Relaxed crystal structures

SrPtAl2 (Cmcm), relaxed in r2SCAN:
{"group": "Cmcm", "cell": {"a": 4.223, "b": 11.498, "c": 7.361}, "sites": [["Sr", "4c", 0, 0.0481, 0.25], ["Pt", "4c", 0, 0.7783, 0.25], ["Al", "8f", 0, 0.319, 0.0612]]}

Mo2AlSi3 (C2), relaxed in r2SCAN:
{"group": "C2", "cell": {"a": 4.644, "b": 8.19, "c": 4.906, "beta": 117.84}, "sites": [["Mo", "2a", 0, 0, 0], ["Mo", "2b", 0, 0.7451, 0.5], ["Al", "2a", 0, 0.3377, 0], ["Si", "2a", 0, 0.6618, 0], ["Si", "2b", 0, 0.0869, 0.5], ["Si", "2b", 0, 0.4075, 0.5]]}

MoRe3Al2B4 (Amm2), relaxed in r2SCAN:
{"group": "Amm2", "cell": {"a": 6.154, "b": 3.042, "c": 11.39}, "sites": [["Mo", "2a", 0, 0, 0.355], ["Re", "2b", 0.5, 0, 0.3558], ["Re", "2a", 0, 0, 0.6379], ["Re", "2b", 0.5, 0, 0.6348], ["Al", "4c", 0.2516, 0, -0.0039], ["B", "4c", 0.2499, 0, 0.2021], ["B", "4c", 0.2514, 0, 0.7917]]}

MoTc3Al2B4 (Amm2), relaxed in r2SCAN:
{"group": "Amm2", "cell": {"a": 6.129, "b": 3.032, "c": 11.39}, "sites": [["Mo", "2a", 0, 0, 0.357], ["Tc", "2b", 0.5, 0, 0.3597], ["Tc", "2a", 0, 0, 0.6407], ["Tc", "2b", 0.5, 0, 0.6402], ["Al", "4c", 0.2547, 0, 0.0005], ["B", "4c", 0.2502, 0, 0.2068], ["B", "4c", 0.2517, 0, 0.7946]]}

Re2BeAlSi2 (P4mm), relaxed in r2SCAN:
{"group": "P4mm", "cell": {"a": 3.093, "c": 7.943}, "sites": [["Re", "1a", 0, 0, 0], ["Al", "1b", 0.5, 0.5, 0.1807], ["Si", "1a", 0, 0, 0.3668], ["Re", "1b", 0.5, 0.5, 0.5178], ["Be", "1a", 0, 0, 0.6804], ["Si", "1b", 0.5, 0.5, 0.8336]]}

Re2BeAlSi2 (Amm2), relaxed in r2SCAN:
{"group": "Amm2", "cell": {"a": 4.383, "b": 4.387, "c": 7.907}, "sites": [["Re", "2a", 0, 0, 0], ["Re", "2b", 0.5, 0, 0.4986], ["Si", "2a", 0, 0, 0.3357], ["Si", "2b", 0.5, 0, 0.8398], ["Al", "2a", 0, 0, 0.6702], ["Be", "2b", 0.5, 0, 0.1684]]}

MoTc3Al2B4 (Amm2), relaxed in HSE06:
{"group": "Amm2", "cell": {"a": 6.091, "b": 3.021, "c": 11.377}, "sites": [["Mo", "2a", 0, 0, 0.357], ["Tc", "2b", 0.5, 0, 0.3602], ["Tc", "2a", 0, 0, 0.6424], ["Tc", "2b", 0.5, 0, 0.6415], ["Al", "4c", 0.2556, 0, 0.0015], ["B", "4c", 0.2503, 0, 0.2073], ["B", "4c", 0.2524, 0, 0.7961]]}

Re2Al3Si (P4mm), relaxed in r2SCAN:
{"group": "P4mm", "cell": {"a": 3.182, "c": 8.233}, "sites": [["Re", "1a", 0, 0, 0], ["Al", "1b", 0.5, 0.5, 0.1755], ["Al", "1a", 0, 0, 0.3545], ["Re", "1b", 0.5, 0.5, 0.5195], ["Al", "1a", 0, 0, 0.6802], ["Si", "1b", 0.5, 0.5, 0.8507]]}

MoTc3Al2B4 (Amm2), relaxed in r2SCAN:
{"group": "Amm2", "cell": {"a": 3.084, "b": 8.193, "c": 8.227}, "sites": [["Mo", "2b", 0.5, 0, 0.178], ["Tc", "2b", 0.5, 0, 0.8264], ["Tc", "4e", 0.5, 0.3243, 0.0016], ["Al", "4d", 0, 0.2515, 0.2532], ["B", "2a", 0, 0, 0.3907], ["B", "2a", 0, 0, 0.6144], ["B", "4d", 0, 0.1117, 0.0057]]}

MoRe3Al2B4 (Amm2), relaxed in HSE06:
{"group": "Amm2", "cell": {"a": 3.089, "b": 8.161, "c": 8.235}, "sites": [["Mo", "2b", 0.5, 0, 0.178], ["Re", "2b", 0.5, 0, 0.8264], ["Re", "4e", 0.5, 0.3243, 0.0026], ["Al", "4d", 0, 0.249, 0.2532], ["B", "2a", 0, 0, 0.39], ["B", "2a", 0, 0, 0.6168], ["B", "4d", 0, 0.1128, 0.0053]]}

MoTc3Al2B4 (Cmcm), relaxed in r2SCAN:
{"group": "Cmcm", "cell": {"a": 8.194, "b": 8.216, "c": 6.173}, "sites": [["Mo", "4c", 0, 0.1749, 0.25], ["Tc", "4c", 0, 0.8227, 0.25], ["Tc", "8g", 0.3238, -0.0005, 0.25], ["Al", "8d", 0.25, 0.25, 0], ["B", "8f", 0, 0.3884, -0.0003], ["B", "8e", 0.1112, 0, 0]]}

MoTc3Al2B4 (Pmm2), relaxed in r2SCAN:
{"group": "Pmm2", "cell": {"a": 3.031, "b": 4.868, "c": 7.392}, "sites": [["Al", "1a", 0, 0, 0], ["Al", "1d", 0.5, 0.5, 0.5704], ["Mo", "1b", 0, 0.5, 0.2721], ["Tc", "1b", 0, 0.5, 0.8808], ["Tc", "1c", 0.5, 0, 0.2912], ["Tc", "1c", 0.5, 0, 0.6883], ["B", "2h", 0.5, 0.3191, 0.0701], ["B", "2g", 0, 0.1803, 0.4963]]}
